Relaxed structures: P63/mmc Ti3Al(0001) on Cmc21 Si2N2O(010)

3 cells of Ti3Al(0001) on 2 of Si2N2O(010), with [01-10] along [001]; the film is strained by +3.1% and −2.5% in the plane and −0.2% along its normal. The learned potential PET-MAD placed the film on the substrate, for up to three pairs of terminations. DFT then relaxed up to 6 Å on each side of the interface, with the rest of the substrate held and the rest of the film rigid, and the same atoms of each slab alone.

The interface (15 Al, 56 N, 28 O, 56 Si and 45 Ti atoms), relaxed in r2SCAN+rVV10:
200
Lattice="-9.6977 0 0 -4.8488 -8.8743 0 0 0 43.2" pbc="T T F"
N -11.4 -6.299 7.165
N -6.551 -6.299 7.165
O -9.278 -4.438 7.15
O -4.429 -4.438 7.15
N -6.549 -2.571 7.161
N -1.7 -2.571 7.161
Si -9.896 -5.891 7.521
Si -5.048 -5.891 7.521
Si -9.896 -2.983 7.521
Si -5.047 -2.983 7.521
O -7.172 0.001 8.058
O -2.323 0.001 8.058
Si -12.106 -7.269 8.329
Si -7.257 -7.269 8.329
Si -7.256 -1.605 8.327
Si -2.407 -1.605 8.327
N -8.926 -6.816 8.546
N -4.077 -6.816 8.546
N -8.926 -2.057 8.543
N -4.077 -2.057 8.543
N -11.377 -6.979 9.913
N -6.528 -6.979 9.913
N -6.528 -1.897 9.913
N -1.679 -1.897 9.913
Si -9.7 -7.303 10.041
Si -4.851 -7.303 10.041
Si -9.699 -1.571 10.038
Si -4.85 -1.571 10.038
O -9.392 0 10.282
O -4.543 0 10.282
O -11.881 -4.438 10.783
O -7.032 -4.438 10.783
Si -12.12 -6.017 11.126
Si -7.271 -6.017 11.126
Si -7.271 -2.859 11.127
Si -2.422 -2.859 11.127
N -8.947 -6.378 11.283
N -4.098 -6.378 11.283
N -8.947 -2.494 11.283
N -4.098 -2.494 11.283
N -11.373 -6.367 12.644
N -6.524 -6.367 12.644
N -6.524 -2.507 12.644
N -1.675 -2.507 12.644
Si -9.699 -6.005 12.791
Si -4.85 -6.005 12.791
Si -9.699 -2.869 12.791
Si -4.85 -2.869 12.791
O -9.443 -4.437 13.132
O -4.594 -4.437 13.132
O -7.019 0 13.535
O -2.17 0 13.535
Si -12.123 -7.306 13.876
Si -7.274 -7.306 13.876
Si -7.274 -1.568 13.876
Si -2.425 -1.568 13.876
N -8.948 -6.944 14.023
N -4.1 -6.944 14.023
N -8.948 -1.93 14.023
N -4.1 -1.93 14.023
N -11.373 -6.944 15.388
N -6.524 -6.944 15.388
N -6.524 -1.93 15.388
N -1.675 -1.93 15.388
Si -9.699 -7.306 15.536
Si -4.85 -7.306 15.536
Si -9.699 -1.568 15.536
Si -4.85 -1.568 15.536
O -9.443 0 15.876
O -4.594 0 15.876
O -11.867 -4.437 16.28
O -7.019 -4.437 16.28
Si -12.123 -6.005 16.62
Si -7.274 -6.005 16.62
Si -7.274 -2.869 16.62
Si -2.425 -2.869 16.62
N -8.948 -6.367 16.768
N -4.1 -6.367 16.768
N -8.949 -2.507 16.768
N -4.1 -2.507 16.768
N -11.373 -6.367 18.133
N -6.524 -6.367 18.133
N -6.524 -2.507 18.133
N -1.675 -2.507 18.133
Si -9.699 -6.005 18.281
Si -4.85 -6.005 18.281
Si -9.699 -2.869 18.281
Si -4.85 -2.869 18.281
O -9.443 -4.437 18.621
O -4.594 -4.437 18.621
O -7.019 0 19.025
O -2.17 0 19.025
Si -12.123 -7.306 19.365
Si -7.274 -7.306 19.365
Si -7.274 -1.568 19.365
Si -2.425 -1.568 19.365
N -8.948 -6.944 19.513
N -4.1 -6.944 19.513
N -8.948 -1.93 19.513
N -4.1 -1.93 19.513
N -11.366 -6.945 20.868
N -6.52 -6.917 20.863
N -1.672 -1.958 20.863
N -6.517 -1.93 20.868
Si -9.693 -7.308 21.032
Si -4.852 -7.301 21.032
Si -9.701 -1.574 21.033
Si -4.844 -1.568 21.032
O -9.456 0 21.371
O -4.588 0 21.37
O -11.852 -4.463 21.853
O -7.003 -4.413 21.855
Si -12.101 -6.046 22.131
Si -7.271 -5.999 22.112
Si -2.421 -2.876 22.112
Si -7.252 -2.829 22.132
N -8.947 -6.362 22.277
N -4.091 -6.355 22.273
N -8.939 -2.518 22.274
N -4.097 -2.513 22.277
N -11.329 -6.549 23.595
N -6.499 -6.423 23.576
N -1.649 -2.455 23.576
N -6.479 -2.325 23.596
Si -9.688 -6.089 23.82
Si -4.876 -5.983 23.766
Si -9.723 -2.894 23.766
Si -4.839 -2.787 23.82
O -2.552 -0.003 24.061
O -9.641 -4.486 24.197
O -4.796 -4.39 24.197
O -7.741 -0.002 24.577
Si -7.236 -7.414 24.805
Si -2.388 -1.466 24.806
Si -12.162 -7.295 24.919
Si -7.311 -1.581 24.922
N -4.078 -6.606 25.136
N -8.925 -2.275 25.141
N -8.825 -6.736 25.157
N -3.976 -2.145 25.159
Ti -4.86 -4.649 26.518
Ti -9.705 -4.205 26.518
Ti -9.844 -7.448 26.788
Ti -5.004 -7.328 26.786
Ti -9.846 -1.532 26.786
Ti -4.99 -1.425 26.796
Ti -7.437 -5.933 26.922
Ti -2.575 -2.936 26.924
Ti -12.143 -8.87 27.002
Al -12.029 -5.78 26.98
Al -7.177 -3.084 26.984
Al -2.411 0 27.098
Ti -12.872 -7.287 29.093
Ti -10.368 -5.878 29.082
Al -5.647 -5.89 29.082
Ti -3.2 -4.468 29.133
Ti -8.055 -4.397 29.135
Al -10.495 -2.975 29.085
Ti -5.525 -2.993 29.087
Ti -8.019 -1.583 29.094
Al -10.462 -8.871 29.152
Ti -8.011 -7.433 29.167
Ti -3.162 -1.44 29.17
Ti -0.663 0 29.152
Ti -12.13 -8.864 31.431
Al -7.247 -8.869 31.431
Ti -9.717 -7.443 31.431
Ti -4.877 -7.336 31.431
Al -12.096 -5.911 31.431
Ti -7.282 -5.905 31.431
Ti -4.868 -4.485 31.431
Ti -9.726 -4.378 31.431
Al -7.247 -2.953 31.431
Ti -2.433 -2.947 31.431
Ti -9.717 -1.527 31.431
Ti -4.877 -1.42 31.431
Al -10.481 -8.869 33.707
Al -5.632 -5.91 33.707
Al -10.481 -2.952 33.707
Ti -5.564 -8.871 33.78
Ti -8.003 -7.441 33.759
Ti -12.854 -7.339 33.761
Ti -10.413 -5.913 33.78
Ti -3.154 -4.483 33.759
Ti -8.006 -4.381 33.761
Ti -5.564 -2.955 33.78
Ti -8.003 -1.525 33.759
Ti -3.157 -1.423 33.761
Ti -12.083 -8.87 35.968
Ti -9.759 -7.502 35.985
Ti -4.909 -7.283 35.987
Ti -7.234 -5.912 35.968
Ti -4.91 -4.543 35.985
Ti -9.758 -4.325 35.987
Ti -2.385 -2.954 35.968
Ti -9.759 -1.585 35.985
Ti -4.909 -1.367 35.987
Al -7.267 -8.87 36.084
Al -12.116 -5.912 36.084
Al -7.267 -2.954 36.084

The strained slab of P63/mmc Ti3Al(0001) alone (15 Al and 45 Ti atoms), relaxed in r2SCAN+rVV10:
60
Lattice="-9.6977 0 0 -4.8488 -8.8743 0 0 0 22.4" pbc="T T F"
Al -7.208 -8.872 6.549
Al -12.057 -5.914 6.549
Al -7.208 -2.956 6.549
Ti -4.844 -7.29 6.638
Ti -9.693 -4.332 6.638
Ti -4.844 -1.374 6.638
Ti -12.101 -8.865 6.703
Ti -9.695 -7.494 6.65
Ti -7.252 -5.907 6.703
Ti -4.847 -4.536 6.65
Ti -2.404 -2.949 6.703
Ti -9.695 -1.578 6.65
Ti -10.35 -5.923 8.847
Ti -5.501 -2.965 8.847
Ti -0.652 -0.007 8.847
Ti -7.956 -7.466 8.867
Ti -12.809 -7.333 8.861
Al -5.588 -5.918 8.916
Ti -3.107 -4.508 8.867
Ti -7.96 -4.375 8.861
Al -10.437 -2.96 8.916
Ti -7.956 -1.55 8.867
Ti -3.111 -1.417 8.861
Al -5.588 -0.002 8.916
Ti -12.087 -8.871 11.199
Ti -9.673 -7.45 11.199
Ti -4.833 -7.343 11.199
Al -12.052 -5.918 11.199
Ti -7.238 -5.913 11.199
Ti -4.824 -4.492 11.199
Ti -9.682 -4.385 11.199
Al -7.204 -2.96 11.199
Ti -2.389 -2.955 11.199
Ti -9.673 -1.534 11.199
Ti -4.833 -1.427 11.199
Al -2.355 -0.002 11.199
Ti -7.959 -7.449 13.527
Ti -12.811 -7.346 13.529
Ti -10.369 -5.92 13.548
Al -5.588 -5.918 13.475
Ti -3.11 -4.491 13.527
Ti -7.962 -4.388 13.529
Al -10.437 -2.96 13.475
Ti -5.52 -2.962 13.548
Ti -7.959 -1.533 13.527
Ti -3.113 -1.43 13.529
Al -5.588 -0.002 13.475
Ti -0.671 -0.004 13.548
Ti -7.19 -5.919 15.736
Ti -2.341 -2.961 15.736
Ti -7.19 -0.003 15.736
Ti -9.716 -7.509 15.753
Ti -4.865 -7.29 15.756
Ti -4.867 -4.551 15.753
Ti -9.714 -4.332 15.756
Ti -9.716 -1.593 15.753
Ti -4.865 -1.374 15.756
Al -12.072 -5.92 15.852
Al -7.223 -2.962 15.852
Al -2.374 -0.004 15.852

The interface (15 Al, 56 N, 28 O, 56 Si and 45 Ti atoms), relaxed in r2SCAN+rVV10:
200
Lattice="-9.6977 0 0 -4.8488 -8.8743 0 0 0 43.2" pbc="T T F"
O -11.606 -8.872 6.819
O -6.757 -8.872 6.819
N -8.96 -7.148 7.362
N -4.111 -7.148 7.362
N -8.959 -1.725 7.363
N -4.11 -1.725 7.363
Si -12.264 -7.533 7.492
Si -7.415 -7.533 7.492
Si -7.413 -1.339 7.489
Si -2.564 -1.339 7.489
N -11.347 -6.918 8.736
N -6.498 -6.918 8.736
N -6.497 -1.954 8.734
N -1.649 -1.954 8.734
Si -9.667 -7.328 8.87
Si -4.818 -7.328 8.87
Si -9.666 -1.543 8.87
Si -4.817 -1.543 8.87
O -14.429 -8.873 9.43
O -9.58 -8.873 9.43
O -11.83 -4.436 9.623
O -6.981 -4.436 9.623
Si -12.13 -5.982 9.976
Si -7.281 -5.982 9.976
Si -7.281 -2.89 9.976
Si -2.433 -2.89 9.976
N -8.947 -6.341 10.104
N -4.098 -6.341 10.104
N -8.948 -2.53 10.104
N -4.099 -2.53 10.104
N -11.372 -6.362 11.474
N -6.524 -6.362 11.474
N -6.523 -2.512 11.473
N -1.674 -2.512 11.473
Si -9.698 -6.002 11.618
Si -4.849 -6.002 11.618
Si -9.698 -2.872 11.619
Si -4.849 -2.872 11.619
O -9.451 -4.437 11.975
O -4.603 -4.437 11.975
O -7.019 0 12.359
O -2.17 0 12.359
Si -12.123 -7.306 12.7
Si -7.274 -7.306 12.7
Si -7.274 -1.568 12.7
Si -2.425 -1.568 12.7
N -8.948 -6.944 12.847
N -4.1 -6.944 12.847
N -8.948 -1.93 12.847
N -4.1 -1.93 12.847
N -11.373 -6.944 14.212
N -6.524 -6.944 14.212
N -6.524 -1.93 14.212
N -1.675 -1.93 14.212
Si -9.699 -7.306 14.36
Si -4.85 -7.306 14.36
Si -9.699 -1.568 14.36
Si -4.85 -1.568 14.36
O -9.443 0 14.7
O -4.594 0 14.7
O -11.867 -4.437 15.104
O -7.019 -4.437 15.104
Si -12.123 -6.005 15.444
Si -7.274 -6.005 15.444
Si -7.274 -2.869 15.444
Si -2.425 -2.869 15.444
N -8.948 -6.367 15.592
N -4.1 -6.367 15.592
N -8.949 -2.507 15.592
N -4.1 -2.507 15.592
N -11.373 -6.367 16.957
N -6.524 -6.367 16.957
N -6.524 -2.507 16.957
N -1.675 -2.507 16.957
Si -9.699 -6.005 17.104
Si -4.85 -6.005 17.104
Si -9.699 -2.869 17.104
Si -4.85 -2.869 17.104
O -9.443 -4.437 17.445
O -4.594 -4.437 17.445
O -7.019 0 17.848
O -2.17 0 17.848
Si -12.123 -7.306 18.189
Si -7.274 -7.306 18.189
Si -7.274 -1.568 18.189
Si -2.425 -1.568 18.189
N -8.948 -6.944 18.336
N -4.1 -6.944 18.336
N -8.948 -1.93 18.336
N -4.1 -1.93 18.336
N -11.373 -6.944 19.701
N -6.524 -6.944 19.701
N -6.524 -1.93 19.701
N -1.675 -1.93 19.701
Si -9.699 -7.306 19.849
Si -4.85 -7.306 19.849
Si -9.699 -1.568 19.849
Si -4.85 -1.568 19.849
O -9.441 0.001 20.201
O -4.592 -0.001 20.201
O -11.814 -4.437 20.65
O -7.008 -4.437 20.591
Si -7.277 -6.003 20.937
Si -7.277 -2.871 20.937
N -4.095 -6.334 21.04
Si -12.107 -6.009 20.956
Si -2.409 -2.866 20.956
N -4.095 -2.54 21.04
N -8.952 -6.356 21.071
N -8.952 -2.518 21.071
N -11.366 -6.379 22.493
N -6.532 -6.347 22.466
Si -4.852 -5.986 22.533
Si -4.852 -2.889 22.533
N -6.531 -2.528 22.466
N -1.669 -2.495 22.493
Si -9.699 -5.998 22.579
Si -9.699 -2.877 22.58
O -9.421 -4.437 22.926
O -4.587 -4.437 22.909
O -7.064 -8.849 23.3
O -7.065 -0.026 23.298
Si -12.108 -7.345 23.736
Si -7.273 -7.292 23.72
N -4.076 -6.923 23.72
N -4.076 -1.951 23.72
Si -7.273 -1.583 23.721
Si -2.411 -1.53 23.737
N -8.963 -6.944 23.804
N -8.963 -1.932 23.805
Si -4.829 -7.119 25.213
Si -4.828 -1.755 25.213
Si -9.712 -7.266 25.307
N -6.532 -7.001 25.258
N -6.532 -1.872 25.258
Si -9.712 -1.608 25.308
N -11.448 -7.213 25.363
N -1.751 -1.663 25.365
O -14.18 -8.783 25.609
O -4.482 -0.09 25.608
Ti -6.079 -8.719 27.073
Ti -6.101 -5.985 27.085
Ti -10.922 -5.875 27.127
Ti -8.588 -4.438 27.101
Al -3.723 -4.439 27.119
Ti -10.921 -3.002 27.129
Ti -6.103 -2.894 27.086
Ti -6.077 -0.157 27.072
Ti -13.251 -7.475 27.247
Ti -3.551 -1.401 27.244
Al -8.568 -7.279 27.475
Al -8.566 -1.601 27.471
Ti -7.799 -8.808 29.448
Ti -10.344 -7.445 29.441
Al -5.35 -7.385 29.43
Ti -12.662 -5.836 29.434
Al -10.2 -4.44 29.44
Ti -5.365 -4.433 29.428
Ti -2.963 -3.041 29.43
Al -5.349 -1.491 29.43
Ti -10.342 -1.429 29.439
Ti -7.799 -0.071 29.444
Ti -7.823 -5.875 29.465
Ti -7.829 -2.998 29.467
Ti -6.11 -8.822 31.758
Ti -13.394 -7.401 31.758
Al -8.579 -7.396 31.757
Ti -6.101 -5.971 31.758
Ti -10.959 -5.864 31.758
Ti -8.545 -4.443 31.758
Al -3.731 -4.438 31.757
Ti -10.95 -3.013 31.758
Ti -6.11 -2.906 31.758
Al -8.579 -1.48 31.757
Ti -3.696 -1.485 31.758
Ti -6.101 -0.055 31.758
Al -5.346 -7.396 34.034
Al -10.195 -4.438 34.034
Al -5.346 -1.48 34.034
Ti -7.824 -8.823 34.086
Ti -10.263 -7.394 34.106
Ti -7.821 -5.968 34.087
Ti -12.673 -5.865 34.086
Ti -5.414 -4.436 34.106
Ti -2.972 -3.01 34.087
Ti -7.824 -2.907 34.086
Ti -10.263 -1.478 34.106
Ti -7.821 -0.051 34.087
Ti -6.067 -8.763 36.312
Ti -13.442 -7.395 36.295
Ti -6.069 -6.024 36.314
Ti -10.916 -5.805 36.312
Ti -8.593 -4.437 36.295
Ti -10.918 -3.066 36.314
Ti -6.067 -2.847 36.312
Ti -3.744 -1.478 36.295
Ti -6.069 -0.108 36.314
Al -8.56 -7.394 36.411
Al -3.711 -4.436 36.411
Al -8.56 -1.478 36.411
